Relaxed surfaces of SiSbPd6 (Pmc21)

Miller indices refer to the conventional cell with roughly a = 7.8 Å, b = 5.4 Å, c = 6.0 Å. A slab's termination, or an adsorbate's site, needn't be the most stable one. Unless it was free, the lattice is the bulk crystal's, which may come from another functional.

A (100) slab (24 Pd, 4 Sb and 4 Si atoms), relaxed in r2SCAN with the first 14 atoms held:
32
Lattice="5.4092 0 0 0 5.8792 0 0 0 28.4102" pbc="T T F"
Pd 3.085 1.877 11.459
Pd 2.324 4.817 11.459
Pd 4.277 0.144 13.29
Sb 1.417 0.523 13.29
Pd 1.133 3.083 13.29
Sb 3.992 3.462 13.29
Pd 3.085 1.877 15.12
Pd 2.324 4.817 15.12
Pd 0.365 1.04 15.79
Pd 5.044 3.98 15.79
Pd 3.561 0.052 17.28
Si 4.202 2.336 17.28
Pd 1.848 2.992 17.28
Si 1.208 5.276 17.28
Pd 3.08 1.888 7.265
Pd 2.329 4.828 7.265
Pd 0.393 1.111 7.888
Pd 5.016 4.051 7.888
Pd 3.612 0.057 9.336
Si 4.192 2.355 9.266
Pd 1.797 2.997 9.336
Si 1.217 5.294 9.266
Pd 0.365 1.026 10.847
Pd 5.044 3.965 10.847
Pd 0.394 1.062 18.733
Pd 5.015 4.001 18.733
Pd 3.117 1.894 19.453
Pd 2.292 4.834 19.453
Pd 4.498 0.035 20.951
Pd 0.911 2.974 20.951
Sb 1.643 0.519 21.426
Sb 3.766 3.458 21.426

A (101) slab (36 Pd, 6 Sb and 6 Si atoms), relaxed in r2SCAN with the first 16 atoms held:
48
Lattice="5.4092 0 0 0 9.9123 0 0 0 27.1849" pbc="T T F"
Pd 0.365 2.905 11.873
Si 4.202 4.873 12.033
Pd 5.044 7.047 12.473
Pd 4.277 0.36 12.635
Pd 1.848 5.262 12.561
Pd 2.324 8.083 12.75
Sb 1.417 0.584 12.94
Pd 3.085 2.862 12.945
Pd 5.044 4.648 14.24
Si 1.208 6.616 14.4
Pd 0.365 8.79 14.84
Pd 3.561 7.005 14.928
Pd 1.133 2.103 15.002
Pd 3.085 9.826 15.117
Sb 3.992 2.328 15.307
Pd 2.324 4.605 15.312
Pd 0.293 9.513 7.603
Si 4.241 1.514 7.652
Sb 1.642 7.079 7.7
Pd 1.88 1.877 7.858
Pd 5.078 3.67 7.921
Pd 2.414 4.658 8.081
Pd 4.459 6.901 8.151
Pd 3.044 9.347 8.172
Si 1.25 3.227 9.692
Pd 5.128 1.132 9.808
Pd 1.132 8.3 10.058
Pd 3.566 3.463 10.223
Pd 0.333 5.369 10.171
Pd 3.025 6.251 10.365
Sb 3.989 8.651 10.529
Pd 2.369 1.013 10.576
Pd 0.362 6.392 16.603
Si 4.206 8.35 16.791
Pd 5.095 0.609 17.152
Pd 4.373 3.919 17.291
Pd 1.839 8.734 17.268
Pd 2.381 1.656 17.425
Sb 1.515 4.105 17.724
Pd 3.136 6.353 17.755
Pd 5.067 8.169 18.995
Si 1.237 0.22 19.172
Pd 0.295 2.353 19.332
Pd 3.597 0.569 19.536
Pd 0.961 5.704 19.639
Pd 3.074 3.429 19.709
Pd 2.309 8.087 19.867
Sb 3.831 5.885 20.282

A (210) slab (48 Pd, 8 Sb and 8 Si atoms), relaxed in r2SCAN:
64
Lattice="5.8792 0 0 0 13.4435 0 0 0 26.7443" pbc="T T F"
Pd 4.029 13.219 7.343
Sb 3.361 8.524 7.543
Pd 0.062 1.708 7.672
Pd 1.097 12.563 7.724
Si 2.3 1.194 7.986
Pd 4.831 10.659 8.176
Pd 5.791 8.068 8.332
Pd 4.827 4.023 8.54
Pd 1.717 10.078 8.725
Pd 1.998 3.448 8.791
Pd 3.218 6.403 9.096
Sb 0.685 5.799 9.206
Si 5.313 12.799 9.336
Pd 3.972 1.519 9.643
Pd 3.019 12.244 9.74
Pd 1.046 0.955 10.103
Pd 3.906 8.871 10.37
Pd 5.828 10.877 10.746
Sb 3.557 3.975 10.838
Pd 1.093 8.255 10.85
Pd 0.27 3.617 11.099
Si 2.265 10.388 11.094
Pd 4.945 6.3 11.283
Pd 4.794 13.214 11.732
Pd 1.918 5.718 11.803
Pd 1.77 12.576 12.134
Pd 3.031 1.907 12.354
Si 5.259 8.519 12.449
Sb 0.477 1.595 12.685
Pd 3.906 10.61 12.814
Pd 3.025 7.935 12.923
Pd 1.026 10.026 13.251
Pd 3.966 4.571 13.493
Pd 0.085 6.662 13.821
Pd 0.967 3.987 13.931
Sb 3.417 13.002 14.06
Si 2.32 6.078 14.296
Pd 0.092 12.69 14.39
Pd 4.71 2.021 14.611
Pd 4.857 8.879 14.941
Pd 1.854 1.383 15.012
Pd 2.005 8.297 15.461
Pd 3.209 10.98 15.645
Si 5.205 4.209 15.65
Pd 4.033 6.342 15.895
Sb 0.617 10.622 15.906
Pd 2.889 3.72 15.999
Pd 0.966 5.726 16.374
Pd 3.986 0.198 16.641
Pd 0.079 2.352 17.004
Pd 1.033 13.078 17.101
Si 2.374 1.798 17.408
Sb 3.625 8.798 17.539
Pd 0.279 8.194 17.649
Pd 4.657 4.519 18.019
Pd 4.938 11.149 17.954
Pd 1.888 10.574 18.204
Pd 2.851 6.529 18.412
Pd 1.891 3.938 18.569
Si 5.24 13.403 18.758
Pd 4.037 2.034 19.02
Pd 3.002 12.889 19.072
Sb 0.421 6.073 19.201
Pd 1.09 1.378 19.401

A (310) slab (60 Pd, 10 Sb and 10 Si atoms), relaxed in r2SCAN with the first 32 atoms held:
80
Lattice="5.8792 0 0 0 18.0839 0 0 0 27.1452" pbc="T T F"
Sb 3.462 1.7 11.593
Si 5.276 10.814 11.558
Pd 4.817 15.619 11.601
Pd 0.144 1.445 11.719
Pd 2.992 10.239 11.841
Pd 3.98 6.714 11.914
Pd 1.877 14.936 11.937
Pd 1.04 6.059 12.237
Pd 3.98 12.883 12.201
Pd 4.817 4.005 12.5
Pd 1.04 12.227 12.523
Pd 0.052 8.702 12.596
Pd 3.083 17.496 12.718
Pd 1.877 3.322 12.836
Sb 0.523 17.241 12.844
Si 2.336 8.127 12.879
Si 5.276 5.96 13.945
Pd 4.817 10.765 13.988
Sb 3.462 14.93 13.98
Pd 0.144 14.675 14.106
Pd 2.992 5.385 14.228
Pd 3.98 1.86 14.301
Pd 1.877 10.082 14.324
Pd 1.04 1.205 14.624
Pd 3.98 8.029 14.588
Pd 1.04 7.373 14.91
Pd 4.817 17.235 14.887
Pd 0.052 3.848 14.983
Pd 3.083 12.642 15.105
Sb 0.523 12.387 15.231
Pd 1.877 16.552 15.223
Si 2.336 3.273 15.266
Pd 3.999 16.434 7.326
Pd 1.084 15.696 7.598
Pd 4.801 13.721 7.844
Pd 0.027 0.198 7.993
Pd 1.868 13.022 8.169
Si 2.259 17.708 8.21
Sb 3.411 6.812 9.114
Si 5.274 15.584 9.189
Pd 4.735 2.293 9.315
Pd 1.935 1.694 9.462
Pd 2.98 15.069 9.501
Pd 4.04 11.571 9.572
Pd 0.001 6.327 9.7
Pd 1.062 10.866 9.91
Pd 3.934 17.716 9.898
Pd 4.833 8.882 10.073
Pd 0.997 17.075 10.224
Sb 0.568 3.914 10.335
Pd 3.11 4.498 10.34
Pd 0.045 13.488 10.261
Pd 1.792 8.231 10.485
Si 2.336 12.912 10.453
Si 5.241 1.164 16.325
Pd 4.793 5.947 16.369
Pd 0.191 9.616 16.485
Sb 3.514 10.145 16.502
Pd 2.958 0.561 16.601
Pd 3.983 15.118 16.597
Pd 1.823 5.198 16.731
Pd 4.002 3.213 16.895
Pd 0.997 14.479 16.925
Pd 2.811 7.749 17.163
Pd 1.037 2.489 17.287
Pd 0.09 17.186 17.342
Pd 4.875 12.4 17.366
Pd 1.816 11.814 17.503
Si 2.365 16.546 17.645
Sb 0.348 7.413 17.94
Si 5.224 14.458 18.624
Pd 4.734 1.077 18.724
Pd 5.817 4.646 18.692
Sb 3.367 5.579 18.802
Pd 2.974 13.921 18.817
Pd 1.966 0.398 19.153
Pd 4.056 16.49 19.24
Pd 3 3.08 19.428
Pd 1.069 15.775 19.505
Sb 0.558 2.477 20.062

A (100) slab (48 Pd, 8 Sb and 8 Si atoms), relaxed in r2SCAN:
64
Lattice="5.4092 0 0 0 11.7583 0 0 0 30.241" pbc="T T F"
Pd 4.457 0.888 7.102
Sb 1.7 0.431 7.194
Sb 3.884 3.61 7.236
Pd 1.037 2.949 7.517
Pd 2.283 4.931 8.954
Pd 3.07 7.716 9.049
Pd 2.371 10.529 9.023
Pd 3.073 1.912 9.093
Pd 0.36 1.009 9.66
Pd 5.015 4.006 9.703
Pd 0.372 6.933 9.69
Pd 5.031 9.888 9.657
Pd 3.547 0.025 11.142
Si 1.218 5.309 11.125
Pd 3.584 5.89 11.143
Si 4.171 8.206 11.05
Pd 1.785 8.812 11.144
Si 1.196 11.1 11.083
Si 4.233 2.322 11.181
Pd 1.806 3.009 11.155
Pd 0.376 0.986 12.619
Pd 5.018 9.803 12.63
Pd 5.066 3.971 12.683
Pd 0.333 6.887 12.692
Pd 3.084 1.856 13.284
Pd 2.332 4.792 13.299
Pd 3.07 7.7 13.264
Pd 2.305 10.636 13.27
Pd 4.277 0.108 15.106
Sb 1.429 0.486 15.1
Pd 1.112 3.041 15.118
Sb 3.958 3.427 15.147
Pd 4.277 5.987 15.135
Sb 1.429 6.365 15.141
Pd 1.112 8.92 15.123
Sb 3.958 9.306 15.094
Pd 2.332 10.671 16.942
Pd 3.07 1.821 16.977
Pd 2.305 4.757 16.971
Pd 3.084 7.735 16.957
Pd 0.333 1.008 17.549
Pd 5.018 3.924 17.611
Pd 0.376 6.865 17.622
Pd 5.066 9.85 17.558
Pd 3.584 0.01 19.098
Pd 1.785 2.933 19.097
Pd 3.547 5.904 19.099
Si 4.233 8.201 19.06
Pd 1.806 8.889 19.086
Si 1.218 11.188 19.116
Si 4.171 2.326 19.191
Si 1.196 5.221 19.158
Pd 5.015 9.885 20.538
Pd 0.372 1.054 20.551
Pd 5.031 4.009 20.584
Pd 0.36 6.888 20.581
Pd 3.073 7.791 21.148
Pd 3.07 1.836 21.192
Pd 2.371 4.65 21.218
Pd 2.283 10.81 21.287
Pd 1.037 8.828 22.724
Sb 1.7 6.31 23.047
Sb 3.884 9.489 23.005
Pd 4.457 6.767 23.139
